Relaxed crystal structures

Y2Te3 (R-3m), relaxed in r2SCAN+D4:
{"group": "R-3m", "cell": {"a": 4.377, "c": 31.667}, "sites": [["Y", "6c", 0, 0, 0.3966], ["Te", "3a", 0, 0, 0], ["Te", "6c", 0, 0, 0.2207]]}

Y2GeTe4 (R-3m), relaxed in r2SCAN+D4:
{"group": "R-3m", "cell": {"a": 4.339, "c": 42.158}, "sites": [["Ge", "3a", 0, 0, 0], ["Y", "6c", 0, 0, 0.4218], ["Te", "6c", 0, 0, 0.2932], ["Te", "6c", 0, 0, 0.1261]]}

Y2GeTe4 (R-3m), relaxed in r2SCAN+rVV10:
{"group": "R-3m", "cell": {"a": 4.325, "c": 41.872}, "sites": [["Ge", "3a", 0, 0, 0], ["Y", "6c", 0, 0, 0.4222], ["Te", "6c", 0, 0, 0.2932], ["Te", "6c", 0, 0, 0.127]]}

Y2Te3 (C2/m), relaxed in r2SCAN+D4:
{"group": "C2/m", "cell": {"a": 7.583, "b": 13.136, "c": 14.425, "beta": 100.08}, "sites": [["Y", "4g", 0, 0.3334, 0], ["Y", "4i", 0.753, 0, 0.2643], ["Y", "8j", 0.7556, 0.3325, 0.2644], ["Te", "4i", 0.3781, 0, 0.1238], ["Te", "8j", 0.3728, 0.3315, 0.1238], ["Te", "4i", 0.124, 0, 0.3727], ["Te", "8j", 0.125, 0.3334, 0.3753]]}

Y2Te3 (C2/m), relaxed in r2SCAN+D4:
{"group": "C2/m", "cell": {"a": 7.553, "b": 13.148, "c": 17.585, "beta": 89.94}, "sites": [["Y", "8j", 0.3328, 0.3351, 0.1005], ["Y", "4i", -0.0024, 0, 0.3133], ["Y", "8j", -0.0008, 0.3321, 0.3141], ["Te", "2a", 0, 0, 0], ["Te", "4g", 0, 0.3289, 0], ["Te", "4i", 0.6664, 0, 0.2], ["Te", "8j", 0.6647, 0.3309, 0.2004], ["Te", "4i", 0.3323, 0, 0.4017], ["Te", "8j", 0.3326, 0.334, 0.4037]]}

Lu2Te3 (C2/m), relaxed in r2SCAN+D4:
{"group": "C2/m", "cell": {"a": 7.396, "b": 12.871, "c": 17.388, "beta": 89.93}, "sites": [["Lu", "8j", 0.3335, 0.335, 0.0996], ["Lu", "4i", -0.0026, 0, 0.3113], ["Lu", "8j", 0.0002, 0.3318, 0.3121], ["Te", "2a", 0, 0, 0], ["Te", "4g", 0, 0.3295, 0], ["Te", "4i", 0.6677, 0, 0.1986], ["Te", "8j", 0.6649, 0.3307, 0.199], ["Te", "4i", 0.3328, 0, 0.399], ["Te", "8j", 0.333, 0.3339, 0.4016]]}

Lu6Y4Te15 (C2/m), relaxed in r2SCAN+D4:
{"group": "C2/m", "cell": {"a": 7.453, "b": 12.951, "c": 17.534, "beta": 89.94}, "sites": [["Y", "8j", 0.3334, 0.3344, 0.1017], ["Lu", "4i", -0.0033, 0, 0.3139], ["Lu", "8j", 0.0008, 0.3315, 0.3144], ["Te", "2a", 0, 0, 0], ["Te", "4g", 0, 0.3316, 0], ["Te", "4i", 0.6661, 0, 0.2032], ["Te", "8j", 0.6659, 0.332, 0.2034], ["Te", "4i", 0.333, 0, 0.3995], ["Te", "8j", 0.3329, 0.3338, 0.4026]]}

Tb4Y6Te15 (C2/m), relaxed in r2SCAN+D4:
{"group": "C2/m", "cell": {"a": 7.557, "b": 13.158, "c": 17.595, "beta": 90}, "sites": [["Tb", "8j", 0.3329, 0.3351, 0.1007], ["Y", "4i", -0.0019, 0, 0.3136], ["Y", "8j", 0, 0.3321, 0.3143], ["Te", "2a", 0, 0, 0], ["Te", "4g", 0, 0.3291, 0], ["Te", "4i", 0.6664, 0, 0.2005], ["Te", "8j", 0.6652, 0.3311, 0.2008], ["Te", "4i", 0.3332, 0, 0.4017], ["Te", "8j", 0.3334, 0.334, 0.4038]]}

ThTe2 (P-3m1), relaxed in r2SCAN+D4:
{"group": "P-3m1", "cell": {"a": 4.522, "c": 6.891}, "sites": [["Th", "1a", 0, 0, 0], ["Te", "2d", "1/3", "2/3", 0.2538]]}

Lu6Y4Te15 (C2/m), relaxed in r2SCAN+D4:
{"group": "C2/m", "cell": {"a": 7.405, "b": 13.152, "c": 17.629, "beta": 98.12}, "sites": [["Lu", "4g", 0, 0.3358, 0], ["Y", "8j", 0.3999, 0.3376, 0.2006], ["Lu", "8j", 0.8005, 0.3368, 0.4015], ["Te", "4i", 0.6926, 0, 0.0992], ["Te", "8j", 0.6999, 0.3265, 0.0983], ["Te", "4i", 0.107, 0, 0.3022], ["Te", "8j", 0.1008, 0.3259, 0.3032], ["Te", "2d", 0, 0.5, 0.5], ["Te", "4h", 0, 0.1746, 0.5]]}

Lu6Y4Te15 (R-3c), relaxed in r2SCAN+D4:
{"group": "R-3c", "cell": {"a": 7.558, "c": 103.804}, "sites": [["Y", "12c", 0, 0, 0.0315], ["Lu", "12c", 0, 0, 0.0687], ["Y", "12c", 0, 0, 0.1312], ["Lu", "12c", 0, 0, 0.1684], ["Lu", "12c", 0, 0, 0.2318], ["Te", "18e", 0.6844, 0, 0.25], ["Te", "36f", 0.6868, 0.0035, 0.0505], ["Te", "36f", 0.3175, 0.0042, 0.1502]]}
